Relaxed surfaces of GaAlP2 (Pmc21)

Miller indices refer to the conventional cell with roughly a = 3.9 Å, b = 6.7 Å, c = 6.3 Å. A slab's termination, or an adsorbate's site, needn't be the most stable one. Unless it was free, the lattice is the bulk crystal's, which may come from another functional.

A (010) slab (4 Al, 4 Ga and 8 P atoms), relaxed in r2SCAN:
16
Lattice="3.8565 0 0 0 6.3479 0 0 0 25.0714" pbc="T T F"
P 0 3.911 6.804
Ga 0 6.043 7.475
Al 1.928 3.29 8.003
P 1.928 0.864 8.083
P 1.928 4.016 10.289
Al 1.928 0.045 10.35
P 0 0.86 11.435
Ga 0 3.238 11.406
P 0 4.034 13.636
Ga 0 0.064 13.666
Al 1.928 3.219 14.721
P 1.928 0.842 14.782
P 1.928 4.038 16.988
Al 1.928 0.116 17.068
Ga 0 2.869 17.597
P 0 0.737 18.267

A (110) slab (8 Al, 8 Ga and 16 P atoms), relaxed in r2SCAN:
32
Lattice="6.3479 0 0 0 7.71 0 0 0 25.0743" pbc="T T F"
P 0.734 0.001 6.781
P 0.745 3.857 6.786
Al 2.879 0.003 7.459
Ga 2.876 3.853 7.472
Al 0.121 1.927 7.992
Ga 0.123 5.783 7.993
P 4.044 1.931 8.081
P 4.039 5.781 8.078
P 0.833 1.927 10.282
P 0.84 5.781 10.288
Al 3.216 5.782 10.339
Ga 3.204 1.928 10.352
Al 0.062 0.001 11.407
P 4.028 0.001 11.438
Ga 0.059 3.852 11.4
P 4.029 3.853 11.433
P 0.854 3.851 13.636
P 0.855 7.709 13.641
Ga 3.233 0 13.674
Al 3.236 3.851 13.667
Ga 0.03 1.924 14.723
Al 0.042 5.78 14.735
P 4.007 1.925 14.792
P 4.013 5.781 14.787
P 0.87 1.922 16.993
P 0.865 5.781 16.997
Al 3.295 1.925 17.082
Ga 3.297 5.779 17.081
Al 6.053 3.849 17.615
Ga 6.05 7.709 17.602
P 3.908 3.852 18.293
P 3.919 7.705 18.288

A (120) slab (10 Al, 10 Ga and 20 P atoms), relaxed in r2SCAN:
40
Lattice="6.3479 0 0 0 10.2011 0 0 0 25.7228" pbc="T T F"
P 0.783 0.805 6.813
P 3.98 8.642 7.271
Al 2.951 0.478 7.475
Ga 6.148 9.18 7.779
P 0.768 4.438 8.031
Al 0.122 2.241 8.575
P 4.05 2.187 8.645
Ga 2.907 4.207 8.694
Al 3.23 8.023 9.413
P 0.839 7.986 9.498
Ga 0.058 5.752 9.831
P 4.018 5.834 9.919
P 0.838 1.459 10.732
Ga 3.217 1.431 10.79
P 4.021 9.441 11.173
Al 0.058 9.468 11.195
P 0.841 5.098 11.99
Al 3.218 5.114 12.045
Ga 0.06 2.906 12.428
P 4.029 2.919 12.43
P 0.855 8.735 13.293
Ga 3.234 8.748 13.295
Al 0.044 6.541 13.678
P 4.015 6.557 13.733
P 0.847 2.214 14.55
Al 3.232 2.186 14.528
Ga 0.043 0.023 14.933
P 4.012 10.196 14.991
P 0.844 5.821 15.804
Ga 3.232 5.903 15.892
P 4.013 3.669 16.224
Al 0.056 3.632 16.31
Ga 6.081 7.447 17.029
Al 3.296 9.414 17.148
P 0.876 9.468 17.078
P 3.942 7.217 17.692
Ga 2.974 2.474 17.944
Al 6.125 0.976 18.248
P 0.807 3.013 18.452
P 3.957 0.649 18.91

A (100) slab (6 Al, 6 Ga and 12 P atoms), relaxed in r2SCAN with the first 8 atoms held:
24
Lattice="6.3479 0 0 0 6.6762 0 0 0 23.5812" pbc="T T F"
Al 0.006 1.116 10.826
P 3.977 1.114 10.826
P 0.803 5.562 10.826
Al 3.18 5.561 10.826
P 0.801 2.227 12.755
Ga 3.173 2.228 12.755
Ga 0 4.449 12.755
P 3.975 4.449 12.755
P 3.943 1.22 6.819
P 0.769 5.457 6.819
Al 6.119 0.766 7.39
Al 2.946 5.91 7.39
Ga 3.196 2.196 8.838
Ga 0.022 4.48 8.838
P 0.804 2.237 8.884
P 3.978 4.44 8.884
Al 0.028 1.148 14.744
P 3.986 1.096 14.688
Al 3.202 5.528 14.744
P 0.812 5.581 14.688
Ga 2.932 2.56 16.169
Ga 6.106 4.116 16.169
P 0.758 2.142 16.755
P 3.932 4.534 16.755
